Relaxed structures: Cc Cu2SiSe3(010) on Fm-3m Rb2O(110)

3 cells of Cu2SiSe3(010) on 4 of Rb2O(110), with [100] along [001]; the film is strained by +1.4% and −0.5% in the plane and −0.4% along its normal. The learned potential PET-MAD placed the film on the substrate, for up to three pairs of terminations. DFT then relaxed up to 6 Å on each side of the interface, with the rest of the substrate held and the rest of the film rigid, and the same atoms of each slab alone.

The interface (48 Cu, 32 O, 64 Rb, 72 Se and 24 Si atoms), relaxed in r2SCAN+rVV10:
240
Lattice="0 6.7058 0 -18.9668 0 0 0 0 56" pbc="T T F"
Rb -18.962 1.752 7.283
Rb -14.221 1.752 7.283
Rb -9.479 1.752 7.283
Rb -4.737 1.752 7.283
Rb -14.229 4.96 7.284
Rb -9.487 4.96 7.284
Rb -4.745 4.96 7.284
Rb -0.004 4.96 7.284
O -16.605 3.351 7.647
O -11.863 3.351 7.647
O -7.122 3.351 7.647
O -2.38 3.351 7.647
O -14.231 0 9.595
O -9.489 0 9.595
O -4.747 0 9.595
O -0.006 0 9.595
Rb -16.596 1.66 9.783
Rb -11.854 1.66 9.783
Rb -7.112 1.66 9.783
Rb -2.371 1.66 9.783
Rb -16.599 5.045 9.779
Rb -11.857 5.045 9.779
Rb -7.115 5.045 9.779
Rb -2.374 5.045 9.779
Rb -14.225 1.676 12.157
Rb -9.483 1.676 12.157
Rb -4.742 1.676 12.157
Rb 0 1.676 12.157
O -16.596 3.353 12.157
O -11.854 3.353 12.157
O -7.113 3.353 12.157
O -2.371 3.353 12.157
Rb -14.225 5.029 12.157
Rb -9.483 5.029 12.157
Rb -4.742 5.029 12.157
Rb 0 5.029 12.157
O -14.225 0 14.528
O -9.483 0 14.528
O -4.742 0 14.528
O 0 0 14.528
Rb -16.596 1.676 14.528
Rb -11.854 1.676 14.528
Rb -7.113 1.676 14.528
Rb -2.371 1.676 14.528
Rb -16.596 5.029 14.528
Rb -11.854 5.029 14.528
Rb -7.113 5.029 14.528
Rb -2.371 5.029 14.528
Rb -14.225 1.676 16.899
Rb -9.483 1.676 16.899
Rb -4.742 1.676 16.899
Rb 0 1.676 16.899
O -16.596 3.353 16.899
O -11.854 3.353 16.899
O -7.113 3.353 16.899
O -2.371 3.353 16.899
Rb -14.225 5.029 16.899
Rb -9.483 5.029 16.899
Rb -4.742 5.029 16.899
Rb 0 5.029 16.899
O -14.225 0 19.27
O -9.483 0 19.27
O -4.742 0 19.27
O 0 0 19.27
Rb -16.596 1.676 19.27
Rb -11.854 1.676 19.27
Rb -7.113 1.676 19.27
Rb -2.371 1.676 19.27
Rb -16.596 5.029 19.27
Rb -11.854 5.029 19.27
Rb -7.113 5.029 19.27
Rb -2.371 5.029 19.27
O -11.853 3.22 21.502
O -16.809 3.473 21.471
Rb -18.816 1.671 21.633
Rb -14.463 1.816 21.623
O -2.128 3.24 21.639
O -7.233 3.39 21.571
Rb -14.004 5.141 21.629
Rb -4.629 4.931 21.709
Rb -0.15 5.016 21.713
Rb -9.255 1.539 21.793
Rb -4.787 1.623 21.836
Rb -9.782 4.885 21.762
O -14.345 0.146 23.687
Rb -12 1.762 23.81
Rb -16.468 4.942 23.773
O -5.146 6.54 23.791
Rb -7.289 4.911 23.893
O -10.042 6.298 24.153
Rb -1.597 2.692 24.406
Rb -6.441 1.439 25.4
Rb -12.727 5.496 25.357
O -18.614 4.189 25.507
Rb -15.724 1.433 25.627
Rb -3.448 5.851 25.658
Se -9.634 0.22 25.817
Se -18.862 0.405 26.79
Si -18.173 4.857 26.871
Se -12.407 2.616 27.012
Se -15.817 4.932 26.951
Se -3.498 2.621 27.108
Se -6.47 4.707 27.083
Cu -8.759 5.532 27.546
Si -10.983 0.888 27.72
Cu -1.864 1.035 27.983
Cu -14.483 3.262 28.088
Si -5.36 3.149 28.366
Cu -9.026 1.373 28.798
Cu -18.296 1.547 28.846
Se -12.526 6.187 28.793
Se -6.596 1.251 28.889
Cu -2.179 3.535 28.91
Se -18.849 3.875 28.853
Cu -14.94 5.95 28.918
Cu -11.986 3.891 29.027
Cu -5.466 5.717 29.014
Se -9.51 3.861 29.113
Se -15.802 1.537 29.156
Se -3.055 5.953 29.156
Cu -5.524 2.518 30.691
Cu -11.891 0.368 30.896
Si -15.153 2.743 30.944
Cu -18.125 4.87 30.897
Se -9.497 0.442 31.03
Se -0.076 0.44 30.964
Si -2.472 0.471 30.959
Se -3.13 2.646 30.975
Se -12.742 2.669 31.005
Se -15.736 4.93 30.954
Si -8.889 4.99 30.961
Se -6.487 4.849 31.093
Se -15.905 1.545 32.857
Cu -8.655 1.506 32.944
Si -18.31 1.621 32.92
Se -6.268 1.557 32.917
Cu -2.333 3.741 32.944
Se -18.912 3.793 32.917
Se -9.582 3.78 32.857
Si -11.988 3.857 32.92
Cu -14.977 5.977 32.944
Se -12.59 6.028 32.917
Se -3.26 6.015 32.857
Si -5.665 6.092 32.92
Cu -2.37 0.448 34.79
Se -18.957 0.474 34.757
Cu -15.015 2.683 34.79
Se -12.635 2.709 34.757
Cu -8.692 4.918 34.79
Se -6.313 4.945 34.757
Cu -11.856 0.446 34.901
Se -9.473 0.476 34.932
Cu -5.533 2.682 34.901
Se -3.151 2.711 34.932
Cu -18.178 4.917 34.901
Se -15.796 4.946 34.932
Cu -18.141 1.506 36.743
Cu -11.819 3.741 36.743
Cu -5.496 5.977 36.743
Se -6.42 1.542 36.832
Se -15.753 1.56 36.772
Si -8.828 1.624 36.768
Se -9.431 3.795 36.772
Se -0.098 3.777 36.832
Si -2.505 3.859 36.768
Se -12.742 6.013 36.832
Se -3.108 6.03 36.772
Si -15.15 6.094 36.768
Se -18.912 0.44 38.736
Se -9.582 0.427 38.675
Si -11.988 0.504 38.739
Se -12.59 2.675 38.736
Si -5.665 2.739 38.739
Se -3.26 2.662 38.675
Se -15.905 4.898 38.675
Se -6.268 4.91 38.736
Si -18.31 4.974 38.739
Cu -2.333 0.389 38.763
Cu -14.977 2.624 38.763
Cu -8.655 4.859 38.763
Cu -8.692 1.565 40.609
Se -6.313 1.592 40.575
Se -18.957 3.827 40.575
Cu -2.37 3.8 40.609
Cu -15.015 6.036 40.609
Se -12.635 6.062 40.575
Cu -18.178 1.564 40.719
Cu -11.856 3.799 40.719
Cu -5.533 6.035 40.719
Se -15.796 1.593 40.751
Se -9.473 3.829 40.751
Se -3.151 6.064 40.751
Cu -11.819 0.388 42.562
Se -9.431 0.442 42.591
Si -2.505 0.506 42.587
Cu -5.496 2.624 42.562
Si -15.15 2.741 42.587
Se -3.108 2.678 42.591
Cu -18.141 4.859 42.562
Se -15.753 4.913 42.591
Si -8.828 4.976 42.587
Se -0.098 0.424 42.651
Se -12.742 2.66 42.651
Se -6.42 4.895 42.651
Se -15.908 1.55 44.496
Se -6.275 1.544 44.536
Se -18.919 3.779 44.536
Se -9.585 3.785 44.496
Se -12.597 6.015 44.536
Se -3.263 6.021 44.496
Cu -8.664 1.49 44.609
Si -18.315 1.602 44.567
Cu -2.342 3.725 44.609
Si -11.992 3.837 44.567
Cu -14.987 5.961 44.609
Si -5.67 6.072 44.567
Se -18.964 0.444 46.375
Se -12.642 2.679 46.375
Se -6.32 4.914 46.375
Cu -2.422 0.428 46.506
Cu -15.067 2.663 46.506
Cu -8.744 4.899 46.506
Cu -11.973 0.316 46.632
Se -9.523 0.491 46.605
Cu -5.651 2.551 46.632
Se -3.201 2.727 46.605
Cu -18.296 4.786 46.632
Se -15.845 4.962 46.605
Cu -17.9 2.054 47.735
Cu -11.578 4.289 47.735
Cu -5.256 6.525 47.735
Si -8.431 1.965 47.879
Si -2.109 4.2 47.879
Si -14.754 6.435 47.879
Se -15.718 1.6 48.575
Se -9.395 3.836 48.575
Se -3.073 6.071 48.575
Se -6.405 1.636 48.719
Se -0.083 3.872 48.719
Se -12.727 6.107 48.719

The strained slab of Cc Cu2SiSe3(010) alone (48 Cu, 72 Se and 24 Si atoms), relaxed in r2SCAN+rVV10:
144
Lattice="0 6.7058 0 -18.9668 0 0 0 0 35.84" pbc="T T F"
Se -9.553 0.515 6.951
Se -3.231 2.75 6.951
Se -15.876 4.986 6.951
Se -18.852 0.503 7.113
Se -12.53 2.739 7.112
Se -6.208 4.974 7.113
Si -11.559 0.874 7.861
Cu -2.073 0.929 7.905
Si -5.236 3.11 7.861
Cu -14.718 3.164 7.905
Si -17.881 5.345 7.861
Cu -8.395 5.4 7.905
Cu -8.856 1.47 9.023
Cu -2.534 3.705 9.022
Cu -15.178 5.94 9.023
Se -6.391 1.615 9.072
Se -0.069 3.85 9.072
Se -12.714 6.085 9.072
Cu -18.209 1.582 9.168
Cu -11.887 3.817 9.168
Cu -5.565 6.053 9.168
Se -15.797 1.591 9.299
Se -9.475 3.827 9.299
Se -3.153 6.062 9.299
Cu -11.832 0.389 11.051
Se -9.439 0.454 11.134
Si -2.509 0.508 11.12
Cu -5.51 2.625 11.051
Si -15.154 2.744 11.12
Se -3.117 2.689 11.134
Cu -18.155 4.86 11.051
Se -15.762 4.924 11.134
Si -8.832 4.979 11.12
Se -0.097 0.449 11.178
Se -12.742 2.684 11.178
Se -6.419 4.92 11.178
Se -15.9 1.56 13.025
Se -9.578 3.795 13.025
Se -3.256 6.03 13.025
Cu -8.651 1.521 13.113
Si -18.306 1.636 13.089
Se -6.264 1.572 13.086
Se -18.908 3.808 13.086
Cu -2.329 3.756 13.113
Si -11.984 3.872 13.089
Cu -14.973 5.992 13.113
Se -12.586 6.043 13.086
Si -5.661 6.107 13.089
Se -18.953 0.489 14.925
Se -12.631 2.724 14.925
Se -6.309 4.96 14.925
Cu -2.366 0.463 14.959
Cu -15.011 2.698 14.959
Cu -8.688 4.933 14.959
Cu -11.852 0.461 15.069
Se -9.469 0.491 15.101
Cu -5.529 2.696 15.069
Se -3.147 2.726 15.101
Cu -18.174 4.932 15.069
Se -15.792 4.961 15.101
Cu -18.137 1.521 16.912
Se -15.749 1.575 16.941
Si -8.823 1.639 16.937
Cu -11.815 3.756 16.912
Se -9.427 3.81 16.941
Si -2.501 3.874 16.937
Cu -5.492 5.992 16.912
Se -3.104 6.045 16.941
Si -15.146 6.109 16.937
Se -6.416 1.557 17.001
Se -0.093 3.792 17.001
Se -12.738 6.027 17.001
Se -9.578 0.442 18.844
Se -3.256 2.677 18.844
Se -15.9 4.913 18.844
Cu -2.329 0.403 18.932
Se -18.908 0.455 18.905
Si -11.984 0.519 18.908
Cu -14.973 2.639 18.932
Se -12.586 2.69 18.905
Si -5.661 2.754 18.908
Cu -8.651 4.874 18.932
Se -6.264 4.925 18.905
Si -18.306 4.989 18.908
Se -6.309 1.607 20.744
Se -18.953 3.842 20.744
Se -12.631 6.077 20.744
Cu -8.688 1.58 20.778
Cu -2.366 3.815 20.778
Cu -15.011 6.051 20.778
Cu -18.174 1.579 20.888
Se -15.792 1.608 20.92
Cu -11.852 3.814 20.888
Se -9.469 3.844 20.92
Cu -5.529 6.049 20.888
Se -3.147 6.079 20.92
Cu -11.815 0.403 22.73
Cu -5.492 2.639 22.73
Cu -18.137 4.874 22.73
Se -0.093 0.439 22.82
Se -9.427 0.457 22.759
Si -2.501 0.521 22.756
Se -12.738 2.675 22.82
Se -3.104 2.693 22.759
Si -15.146 2.756 22.756
Se -15.749 4.928 22.759
Se -6.416 4.91 22.82
Si -8.823 4.991 22.756
Si -18.311 1.617 24.736
Se -15.904 1.565 24.665
Se -6.271 1.559 24.705
Se -18.915 3.794 24.705
Se -9.582 3.8 24.665
Si -11.988 3.852 24.736
Se -12.593 6.03 24.705
Se -3.259 6.035 24.665
Si -5.666 6.087 24.736
Cu -8.66 1.505 24.778
Cu -2.338 3.74 24.778
Cu -14.982 5.976 24.778
Se -18.96 0.458 26.543
Se -12.638 2.694 26.543
Se -6.316 4.929 26.543
Cu -2.418 0.443 26.675
Cu -15.063 2.678 26.675
Cu -8.74 4.914 26.675
Cu -11.969 0.331 26.801
Se -9.519 0.506 26.774
Cu -5.647 2.566 26.801
Se -3.197 2.742 26.774
Cu -18.292 4.801 26.801
Se -15.841 4.977 26.774
Cu -17.896 2.069 27.904
Cu -11.574 4.304 27.904
Cu -5.252 6.54 27.904
Si -8.427 1.98 28.047
Si -2.105 4.215 28.047
Si -14.75 6.45 28.047
Se -15.713 1.615 28.744
Se -9.391 3.85 28.744
Se -3.069 6.086 28.744
Se -6.401 1.651 28.888
Se -0.079 3.886 28.888
Se -12.723 6.122 28.888
